Relaxed surfaces of UO2Cl2 (Pnma)

Miller indices refer to the conventional cell with roughly a = 5.7 Å, b = 8.4 Å, c = 8.7 Å. A slab's termination, or an adsorbate's site, needn't be the most stable one. Unless it was free, the lattice is the bulk crystal's, which may come from another functional.

A (100) slab (16 Cl, 16 O and 8 U atoms), relaxed in r2SCAN+rVV10:
40
Lattice="8.4444 0 0 0 8.6986 0 0 0 27.3269" pbc="T T F"
O 6.333 3.489 7.943
Cl 0.338 5.492 8.284
Cl 3.885 5.492 8.284
O 2.111 2.674 8.491
U 6.333 4.737 9.162
U 2.111 3.848 9.784
O 6.333 6.14 10.327
O 6.333 0.553 10.516
Cl 4.678 3.297 10.664
Cl 7.989 3.297 10.664
O 2.111 4.985 11.106
Cl 0.481 7.657 11.109
Cl 3.742 7.657 11.109
O 2.111 1.876 11.327
U 6.333 8.114 11.837
U 2.111 0.601 12.618
O 6.333 6.852 13.152
Cl 4.711 1.048 13.357
Cl 7.956 1.048 13.357
O 6.333 3.79 13.409
O 2.111 8.139 13.918
Cl 0.488 5.397 13.97
Cl 3.734 5.397 13.97
O 2.111 2.503 14.175
U 6.333 4.95 14.709
U 2.111 3.765 15.489
O 6.333 6.226 16
O 6.333 0.636 16.221
Cl 4.703 3.308 16.217
Cl 7.964 3.308 16.217
Cl 0.455 7.647 16.663
Cl 3.767 7.647 16.663
O 2.111 4.902 16.811
O 2.111 1.791 17
U 6.333 8.197 17.542
U 2.111 0.388 18.165
O 6.333 7.024 18.836
Cl 4.56 1.142 19.043
Cl 8.107 1.142 19.043
O 2.111 7.838 19.384

A (101) slab (24 Cl, 24 O and 12 U atoms), relaxed in r2SCAN+rVV10:
60
Lattice="8.4444 0 0 0 10.3668 0 0 0 28.4742" pbc="T T F"
O 2.111 1.236 7.791
O 6.333 2.542 7.77
Cl 0.401 6.994 7.945
Cl 3.821 6.994 7.945
O 6.333 8.78 8.508
U 6.333 7.111 8.996
Cl 0.439 3.688 9.207
Cl 3.783 3.688 9.207
O 6.333 5.329 9.289
U 2.111 1.492 9.522
U 6.333 2.794 9.498
O 2.111 9.326 9.672
Cl 4.712 0.642 9.878
Cl 7.955 0.642 9.878
U 2.111 7.582 10.108
O 2.111 5.919 10.613
Cl 4.686 7.595 11.058
Cl 7.981 7.595 11.058
O 2.111 1.661 11.262
O 6.333 3.158 11.29
O 2.111 8.384 12.417
O 6.333 9.873 12.531
Cl 0.485 3.939 12.736
Cl 3.738 3.939 12.736
O 6.333 5.619 13.09
U 6.333 3.948 13.591
Cl 0.48 0.543 13.895
Cl 3.742 0.543 13.895
O 6.333 2.175 14.034
U 2.111 8.716 14.217
U 6.333 10.112 14.257
O 2.111 6.287 14.44
Cl 4.702 7.919 14.579
Cl 7.965 7.919 14.579
U 2.111 4.514 14.883
O 2.111 2.843 15.385
Cl 4.707 4.523 15.738
Cl 7.96 4.523 15.738
O 2.111 8.956 15.944
O 6.333 0.077 16.057
O 2.111 5.304 17.184
O 6.333 6.801 17.212
Cl 0.464 0.867 17.417
Cl 3.759 0.867 17.417
O 6.333 2.543 17.862
U 6.333 0.88 18.367
Cl 0.49 7.82 18.596
Cl 3.733 7.82 18.596
O 6.333 9.502 18.802
U 2.111 5.668 18.977
U 6.333 6.97 18.953
O 2.111 3.132 19.185
Cl 4.661 4.773 19.268
Cl 8.005 4.773 19.268
U 2.111 1.35 19.478
O 2.111 10.048 19.966
Cl 4.623 1.468 20.53
Cl 8.043 1.468 20.53
O 2.111 5.92 20.704
O 6.333 7.225 20.684

A (011) slab (16 Cl, 16 O and 8 U atoms), relaxed in r2SCAN+rVV10:
40
Lattice="5.6396 0 0 0 12.1232 0 0 0 26.7236" pbc="T T F"
Cl 0.052 5.627 7.242
Cl 2.768 11.689 7.242
O 0.957 1.647 8.632
O 1.863 7.709 8.632
Cl 3.728 3.29 9.044
Cl 4.732 9.352 9.044
U 2.396 0.925 9.322
U 0.424 6.987 9.322
O 3.844 0.099 10.124
O 4.615 6.161 10.124
O 1.795 5.486 10.565
O 1.025 11.548 10.565
U 3.233 4.692 11.379
U 5.227 10.754 11.379
Cl 1.848 2.311 11.567
Cl 0.972 8.373 11.567
O 4.642 3.927 12.066
O 3.818 9.988 12.066
Cl 4.633 0.777 12.96
Cl 3.826 6.839 12.96
Cl 1.813 4.565 13.764
Cl 1.007 10.627 13.764
O 1.822 1.416 14.657
O 0.998 7.478 14.657
Cl 4.668 3.031 15.156
Cl 3.791 9.093 15.156
U 0.413 0.651 15.344
U 2.407 6.712 15.344
O 3.845 5.918 16.159
O 4.615 11.98 16.159
O 1.024 5.244 16.6
O 1.796 11.305 16.6
U 5.216 4.418 17.402
U 3.244 10.479 17.402
Cl 0.908 2.053 17.68
Cl 1.912 8.114 17.68
O 3.777 3.695 18.092
O 4.683 9.757 18.092
Cl 5.588 5.777 19.482
Cl 2.872 11.839 19.482

A (112) slab (32 Cl, 32 O and 16 U atoms), relaxed in r2SCAN+rVV10:
80
Lattice="10.1545 0 0 -3.8901 12.7924 0 0 0 29.3087" pbc="T T F"
O 0.904 12.348 7.761
Cl 3.68 4.203 8.256
Cl -2.143 12.416 8.311
Cl -0.373 6.096 8.423
O 3.905 9.12 8.898
Cl 0.543 9.463 9.249
U 0.148 12.122 9.326
O 0.809 3.594 9.763
U 1.544 5.18 9.778
O 4.658 1.606 9.924
O 2.33 6.818 9.857
Cl 7.909 2.241 10.13
U 5.415 3.246 10.163
O 6.149 4.823 10.184
Cl 2.617 11.831 10.322
U 3.083 9.085 10.44
O -2.427 8.649 10.901
O -0.614 12.051 11.007
Cl 0.536 0.819 11.407
Cl 3.302 4.098 11.565
Cl 4.843 7.267 11.579
Cl 5.249 10.46 11.578
O 0.653 5.688 11.924
O 2.228 8.989 11.962
U 7.001 8.633 12.488
Cl 6.015 2.743 12.719
Cl 7.584 5.925 12.714
O 7.832 0.213 12.865
U 8.606 1.772 12.889
O -0.808 3.431 13.004
O -2.265 10.847 13.053
O 3.105 1.297 13.188
U -1.512 12.502 13.159
Cl -0.584 8.349 13.453
Cl 1.035 11.548 13.474
U -0.034 5.687 13.628
O 4.653 5.258 14.099
O 6.291 8.663 14.178
Cl 0.212 0.683 14.614
Cl 2.156 7.015 14.641
Cl 1.734 3.852 14.667
Cl 3.678 10.184 14.694
O 7.754 2.205 15.131
O -0.763 5.609 15.21
U 3.924 5.18 15.68
Cl -1.035 12.111 15.834
Cl 4.474 2.518 15.856
O 0.785 9.57 16.12
U 1.512 11.158 16.149
O 6.156 0.02 16.256
O 4.698 7.436 16.305
U 5.439 9.095 16.42
O 6.212 10.654 16.444
Cl 6.461 4.942 16.594
Cl -2.125 8.124 16.589
U 7.044 2.234 16.821
O 1.662 1.878 17.347
O 3.238 5.179 17.384
Cl 8.796 0.408 17.731
Cl -0.952 3.6 17.73
Cl 0.588 6.769 17.743
Cl 3.354 10.048 17.902
O 0.614 11.609 18.301
O 6.318 2.218 18.408
U 0.807 1.783 18.869
Cl -2.617 11.829 18.987
O 7.896 6.044 19.125
U -1.525 7.621 19.146
Cl 6.135 8.626 19.179
O -0.768 9.261 19.385
O 1.56 4.049 19.451
U 2.346 5.687 19.531
O 3.081 7.274 19.545
U -0.148 11.537 19.983
Cl 3.347 1.404 20.06
O -0.015 1.747 20.41
Cl 4.263 4.772 20.886
Cl 2.143 11.244 20.998
Cl 0.21 6.665 21.052
O -0.904 11.312 21.548

A (203) slab (48 Cl, 48 O and 24 U atoms), relaxed in r2SCAN+rVV10 with the first 60 atoms held:
120
Lattice="8.4444 0 0 0 24.2675 0 0 0 30.0291" pbc="T T F"
O 2.111 10.89 12.132
U 2.111 16.872 12.145
O 6.333 8.021 12.212
O 2.111 2.823 12.343
Cl 4.705 16.021 12.303
Cl 7.962 16.021 12.303
Cl 0.483 19.091 12.251
Cl 3.739 19.091 12.251
U 6.333 18.24 12.409
O 6.333 24.222 12.422
U 6.333 22.488 12.608
O 6.333 4.278 12.693
O 6.333 20.667 12.71
Cl 4.705 12.488 12.801
Cl 7.962 12.488 12.801
Cl 0.483 8.524 13.775
Cl 3.739 8.524 13.775
O 2.111 0.345 13.866
O 2.111 16.734 13.883
U 2.111 22.791 13.968
U 2.111 2.772 14.166
O 6.333 18.189 14.233
O 2.111 21.058 14.154
Cl 4.705 1.921 14.325
Cl 7.962 1.921 14.325
Cl 0.483 4.991 14.272
Cl 3.739 4.991 14.272
U 6.333 4.14 14.431
O 6.333 10.122 14.443
O 2.111 12.991 14.364
U 6.333 8.389 14.629
O 6.333 6.567 14.731
O 6.333 14.446 14.715
Cl 4.705 22.656 14.823
Cl 7.962 22.656 14.823
Cl 0.483 18.691 15.796
Cl 3.739 18.691 15.796
O 2.111 2.635 15.904
O 2.111 10.513 15.888
U 2.111 8.691 15.989
O 2.111 6.958 16.175
U 2.111 12.94 16.188
O 6.333 4.089 16.255
Cl 4.705 12.089 16.346
Cl 7.962 12.089 16.346
Cl 0.483 15.159 16.294
Cl 3.739 15.159 16.294
O 2.111 23.159 16.386
U 6.333 14.308 16.452
O 6.333 20.29 16.465
O 6.333 0.346 16.736
U 6.333 18.557 16.651
Cl 4.705 8.557 16.844
Cl 7.962 8.557 16.844
O 6.333 16.735 16.753
Cl 0.483 4.592 17.818
Cl 3.739 4.592 17.818
O 2.111 12.802 17.926
O 2.111 20.681 17.909
U 2.111 18.859 18.011
Cl 0.411 1.855 7.749
Cl 3.811 1.855 7.749
O 6.333 3.64 8.422
O 2.111 6.819 8.362
O 6.333 8.165 8.638
U 6.333 1.948 8.846
O 6.333 0.218 9.172
O 2.111 4.128 9.688
Cl 0.419 12.407 9.666
Cl 3.803 12.407 9.666
U 2.111 2.339 9.903
U 2.111 6.671 10.104
O 2.111 0.622 10.219
Cl 4.727 5.815 10.223
Cl 7.939 5.815 10.223
Cl 0.455 8.912 10.305
Cl 3.768 8.912 10.305
U 6.333 8.023 10.378
O 2.111 16.957 10.396
O 6.333 14.08 10.478
O 6.333 10.543 10.667
U 6.333 12.352 10.679
O 6.333 18.378 10.67
Cl 4.647 2.363 10.908
Cl 8.019 2.363 10.908
Cl 0.427 22.561 11.693
Cl 3.795 22.561 11.693
O 2.111 6.451 11.84
O 2.111 14.404 11.8
U 2.111 12.612 11.926
O 6.333 14.202 18.209
O 2.111 17.138 18.243
U 2.111 23.16 18.219
Cl 0.492 1.078 18.323
Cl 3.73 1.078 18.323
Cl 4.667 22.232 18.311
Cl 8 22.232 18.311
O 2.111 9.143 18.441
U 6.333 0.175 18.476
O 6.333 6.209 18.498
U 6.333 4.482 18.693
O 6.333 10.429 18.683
O 6.333 2.689 18.822
Cl 4.65 18.791 18.949
Cl 8.016 18.791 18.949
U 2.111 4.787 19.938
O 2.111 6.596 19.949
O 2.111 23.036 19.962
O 2.111 3.06 20.145
O 6.333 0.072 20.223
U 2.111 9.167 20.254
Cl 4.648 8.172 20.37
Cl 8.018 8.172 20.37
U 6.333 10.321 20.421
Cl 0.435 11.356 20.35
Cl 3.787 11.356 20.35
Cl 4.641 4.712 20.953
Cl 8.026 4.712 20.953
O 2.111 9.071 21.995
O 6.333 10.351 22.169

A (001) slab (16 Cl, 16 O and 8 U atoms), relaxed in r2SCAN+rVV10:
40
Lattice="5.6396 0 0 0 8.4444 0 0 0 32.1028" pbc="T T F"
O 1.796 2.111 7.901
Cl 3.886 4.645 8.341
Cl 3.886 8.021 8.341
O 1.145 6.333 8.919
U 3.099 2.111 9.073
U 2.48 6.333 10.04
O 4.482 2.111 10.139
Cl 1.718 0.426 10.683
Cl 1.718 3.796 10.683
O 3.819 6.333 11.269
O 0.985 6.333 12.04
Cl 4.548 0.477 12.812
Cl 4.548 3.745 12.812
O 1.726 2.111 13.34
U 5.29 6.333 13.277
O 3.953 6.333 14.394
U 0.39 2.111 14.46
Cl 1.115 4.705 14.948
Cl 1.115 7.962 14.948
O 4.694 2.111 15.702
O 1.874 2.111 16.401
Cl 3.935 4.705 17.155
Cl 3.935 7.962 17.155
U 3.21 2.111 17.642
O 1.133 6.333 17.709
O 4.545 2.111 18.763
U 2.471 6.333 18.826
Cl 1.729 0.477 19.291
Cl 1.729 3.745 19.291
O 3.805 6.333 20.063
O 1 6.333 20.834
Cl 4.538 0.426 21.419
Cl 4.538 3.796 21.419
O 1.662 2.111 21.964
U 5.299 6.333 22.063
U 0.28 2.111 23.03
O 3.965 6.333 23.184
Cl 1.067 4.645 23.761
Cl 1.067 8.021 23.761
O 4.616 2.111 24.202

A (101) slab (40 Cl, 40 O and 20 U atoms), relaxed in r2SCAN+rVV10 with the first 38 atoms held:
100
Lattice="8.4444 0 0 0 10.3668 0 0 0 37.9384" pbc="T T F"
O 2.111 6.279 14.42
Cl 4.705 7.914 14.562
Cl 7.962 7.914 14.562
U 2.111 4.512 14.874
O 2.111 2.848 15.395
Cl 4.705 4.546 15.739
Cl 7.962 4.546 15.739
O 6.333 0.05 16.032
O 2.111 8.921 15.972
O 2.111 5.344 17.174
O 6.333 6.839 17.234
Cl 0.483 0.847 17.467
Cl 3.739 0.847 17.467
O 6.333 2.545 17.811
U 6.333 0.882 18.332
Cl 0.483 7.846 18.644
Cl 3.739 7.846 18.644
O 6.333 9.482 18.787
U 2.111 5.65 18.973
U 6.333 7.043 18.966
O 2.111 3.211 19.152
Cl 4.705 4.846 19.294
Cl 7.962 4.846 19.294
U 2.111 1.444 19.607
O 2.111 10.147 20.127
Cl 4.705 1.478 20.471
Cl 7.962 1.478 20.471
O 2.111 5.853 20.704
O 6.333 7.348 20.764
O 2.111 2.276 21.906
O 6.333 3.771 21.966
Cl 0.483 8.146 22.199
Cl 3.739 8.146 22.199
O 6.333 9.844 22.543
U 6.333 8.181 23.064
Cl 0.483 4.778 23.376
Cl 3.739 4.778 23.376
O 6.333 6.414 23.519
O 2.111 1.239 7.796
O 6.333 2.547 7.773
Cl 0.403 6.999 7.959
Cl 3.819 6.999 7.959
O 6.333 8.783 8.514
U 6.333 7.115 9.005
Cl 0.439 3.694 9.214
Cl 3.783 3.694 9.214
O 6.333 5.333 9.3
U 2.111 1.496 9.527
U 6.333 2.798 9.501
O 2.111 9.332 9.686
Cl 4.712 0.647 9.878
Cl 7.955 0.647 9.878
U 2.111 7.588 10.125
O 2.111 5.926 10.632
Cl 4.686 7.6 11.067
Cl 7.98 7.6 11.067
O 2.111 1.666 11.267
O 6.333 3.159 11.295
O 2.111 8.398 12.436
O 6.333 9.89 12.506
Cl 0.482 3.928 12.739
Cl 3.74 3.928 12.739
O 6.333 5.618 13.083
U 6.333 3.95 13.594
Cl 0.483 0.543 13.91
Cl 3.739 0.543 13.91
O 6.333 2.18 14.043
U 2.111 8.717 14.239
U 6.333 10.112 14.235
U 2.111 2.58 23.704
U 6.333 3.976 23.7
O 2.111 0.146 23.895
Cl 4.705 1.783 24.028
Cl 7.962 1.783 24.028
U 2.111 8.742 24.344
O 2.111 7.074 24.856
Cl 4.705 8.765 25.2
Cl 7.962 8.765 25.2
O 2.111 2.802 25.433
O 6.333 4.295 25.502
O 2.111 9.533 26.644
O 6.333 0.659 26.672
Cl 0.464 5.092 26.871
Cl 3.758 5.092 26.871
O 6.333 6.766 27.307
U 6.333 5.104 27.813
Cl 0.489 1.679 28.06
Cl 3.733 1.679 28.06
O 6.333 3.36 28.253
U 6.333 0.83 28.412
U 2.111 9.894 28.437
O 2.111 7.359 28.638
Cl 4.662 8.998 28.725
Cl 8.005 8.998 28.725
U 2.111 5.578 28.933
O 2.111 3.91 29.425
Cl 4.626 5.694 29.979
Cl 8.041 5.694 29.979
O 6.333 1.086 30.143
O 2.111 10.145 30.165
